Relaxed crystal structures

Li2BaPbS4 (I-42m), relaxed in r2SCAN+rVV10:
{"group": "I-42m", "cell": {"a": 6.837, "c": 8.26}, "sites": [["Li", "4d", 0, 0.5, 0.25], ["Ba", "2a", 0, 0, 0], ["Pb", "2b", 0, 0, 0.5], ["S", "8i", 0.2088, 0.2088, 0.323]]}

Li2BaTiS4 (I-42m), relaxed in r2SCAN+rVV10:
{"group": "I-42m", "cell": {"a": 6.675, "c": 8.158}, "sites": [["Li", "4d", 0, 0.5, 0.25], ["Ba", "2a", 0, 0, 0], ["Ti", "2b", 0, 0, 0.5], ["S", "8i", 0.1947, 0.1947, 0.3376]]}

Na2BaPbS4 (I-42m), relaxed in r2SCAN+rVV10:
{"group": "I-42m", "cell": {"a": 7.294, "c": 8.023}, "sites": [["Na", "4d", 0, 0.5, 0.25], ["Ba", "2a", 0, 0, 0], ["Pb", "2b", 0, 0, 0.5], ["S", "8i", 0.2006, 0.2006, 0.326]]}

BaHg2ZnS4 (I222), relaxed in r2SCAN+rVV10:
{"group": "I222", "cell": {"a": 6.613, "b": 7.541, "c": 7.985}, "sites": [["Hg", "4j", 0, 0.5, 0.1908], ["Ba", "2a", 0, 0, 0], ["Zn", "2c", 0, 0, 0.5], ["S", "8k", 0.2078, 0.181, 0.3337]]}

BaMgHg2S4 (I222), relaxed in r2SCAN+rVV10:
{"group": "I222", "cell": {"a": 6.71, "b": 7.626, "c": 8.087}, "sites": [["Hg", "4j", 0, 0.5, 0.1899], ["Ba", "2a", 0, 0, 0], ["Mg", "2c", 0, 0, 0.5], ["S", "8k", 0.2168, 0.1831, 0.3244]]}

BaHg2BeS4 (I222), relaxed in r2SCAN+rVV10:
{"group": "I222", "cell": {"a": 6.417, "b": 7.301, "c": 7.948}, "sites": [["Hg", "4j", 0, 0.5, 0.1916], ["Ba", "2a", 0, 0, 0], ["Be", "2c", 0, 0, 0.5], ["S", "8k", 0.1896, 0.1762, 0.3515]]}

BaHg2CdS4 (I222), relaxed in r2SCAN+rVV10:
{"group": "I222", "cell": {"a": 6.824, "b": 7.687, "c": 8.002}, "sites": [["Hg", "4j", 0, 0.5, 0.1941], ["Ba", "2a", 0, 0, 0], ["Cd", "2c", 0, 0, 0.5], ["S", "8k", 0.2255, 0.1859, 0.317]]}
